Relaxed structures: In0.3125Al0.6875Sb/In0.4375Al0.3125Ga0.25As0.0625Sb0.9375 on In0.3125Al0.6875Sb(001)

Each layer is strained to the substrate's lattice, and an alloy is one quasirandom cell.

Bulk In0.4375Al0.3125Ga0.25As0.0625Sb0.9375, strained in its (001) plane (5 Al, 1 As, 4 Ga, 7 In and 15 Sb atoms), relaxed in r2SCAN+rVV10:
32
Lattice="8.8784 0 0 0 8.8784 0 0 0 12.5498" pbc="T T T"
Al 0.013 4.476 0.749
In 0 8.829 0.731
Ga 4.438 8.832 0.742
Ga 4.42 4.474 0.754
Sb 6.647 4.518 2.223
Sb 2.227 4.535 2.251
Sb 6.557 8.796 2.324
Sb 2.322 8.79 2.35
In 2.265 2.27 3.905
In 6.623 2.252 3.873
Al 2.26 6.613 3.903
Al 6.623 6.623 3.872
Sb 8.876 6.638 5.335
Sb 8.866 2.242 5.517
Sb 4.448 6.54 5.456
Sb 4.465 2.343 5.632
In 0.02 8.828 7.084
In 4.426 8.836 7.084
Ga 4.516 4.493 7.171
In 8.8 4.495 7.168
As 6.55 4.546 8.63
Sb 2.324 4.449 8.707
Sb 6.659 8.782 8.737
Sb 2.226 0.006 8.811
Al 6.613 6.522 10.145
In 6.622 2.346 10.16
Al 2.247 6.633 10.246
Ga 2.259 2.259 10.251
Sb 8.849 6.538 11.632
Sb 0.072 2.32 11.749
Sb 4.453 6.638 11.749
Sb 4.373 2.227 11.86

A superlattice of the two layers (23 Al, 1 As, 6 Ga, 19 In and 47 Sb atoms), relaxed in r2SCAN:
96
Lattice="8.8784 0 0 0 8.8784 0 0 0 37.64" pbc="T T T"
In 0.022 4.492 0.818
In 0.024 8.816 0.813
In 4.415 8.824 0.823
Al 4.414 4.491 0.859
Sb 6.584 4.542 2.396
Sb 2.291 4.461 2.492
Sb 6.662 8.778 2.464
Sb 2.217 8.861 2.557
Al 2.229 2.234 4.011
In 6.652 2.237 3.998
Al 2.229 6.647 4.042
Al 6.651 6.644 4.014
Sb 8.863 6.649 5.526
Sb 4.457 6.659 5.54
Sb 0.081 2.226 5.603
Sb 4.359 2.22 5.616
Al 4.446 4.462 7.07
Al 8.874 4.461 7.07
Al 4.446 8.855 7.073
Al 8.874 8.854 7.073
Sb 2.221 4.532 8.536
Sb 6.65 0.002 8.61
Sb 6.659 4.437 8.592
Sb 2.229 8.787 8.554
In 2.237 2.23 10.133
Al 6.645 2.231 10.128
Al 2.235 6.648 10.128
Al 6.647 6.648 10.122
Sb 0.01 6.658 11.588
Sb 8.792 2.218 11.686
Sb 4.529 2.298 11.747
Sb 4.433 6.583 11.652
In 0.007 4.469 13.33
Al 4.442 4.469 13.29
In 0.008 8.847 13.329
In 4.439 8.852 13.314
Sb 2.329 4.433 14.931
Sb 6.558 4.536 14.893
Sb 2.23 0.012 15.037
Sb 6.657 8.788 14.997
Al 2.259 2.251 16.511
In 6.631 2.251 16.524
Al 2.253 6.634 16.468
Al 6.627 6.632 16.516
Sb 0.015 6.566 17.932
Sb 4.424 6.662 18.042
Sb 0.095 2.309 18.063
Sb 4.356 2.215 18.168
Al 0.018 4.485 19.58
Ga 4.419 4.48 19.582
In 0.027 8.833 19.611
Ga 4.411 8.834 19.606
Sb 6.649 4.528 21.048
Sb 2.229 4.541 21.087
Sb 2.326 8.794 21.237
Sb 6.554 8.794 21.159
In 6.621 2.257 22.698
Al 6.622 6.623 22.706
In 2.266 2.286 22.755
Al 2.261 6.606 22.751
Sb 8.872 6.634 24.168
Sb 8.86 2.244 24.349
Sb 4.452 6.536 24.292
Sb 4.471 2.35 24.468
In 0.018 8.827 25.91
In 4.428 8.837 25.909
Ga 4.521 4.495 26.009
In 8.8 4.495 25.996
Sb 2.322 4.45 27.532
As 6.554 4.547 27.458
Sb 2.225 0.005 27.634
Sb 6.659 8.781 27.562
In 6.622 2.346 28.978
Al 6.614 6.521 28.964
Ga 2.255 2.259 29.073
Al 2.244 6.633 29.066
Sb 8.845 6.533 30.449
Sb 0.067 2.322 30.565
Sb 4.455 6.634 30.56
Sb 4.374 2.23 30.671
Al 0.008 4.474 32.116
Ga 4.419 4.473 32.116
Ga 4.444 8.831 32.09
In 8.865 8.828 32.082
Sb 2.224 4.531 33.611
Sb 6.642 4.515 33.592
Sb 2.318 8.786 33.665
Sb 6.552 8.794 33.687
In 2.261 2.242 35.229
In 6.616 2.248 35.242
Al 2.256 6.634 35.227
Al 6.617 6.622 35.233
Sb 0.009 6.654 36.667
Sb 4.423 6.554 36.795
Sb 0.005 2.213 36.856
Sb 4.433 2.316 36.982
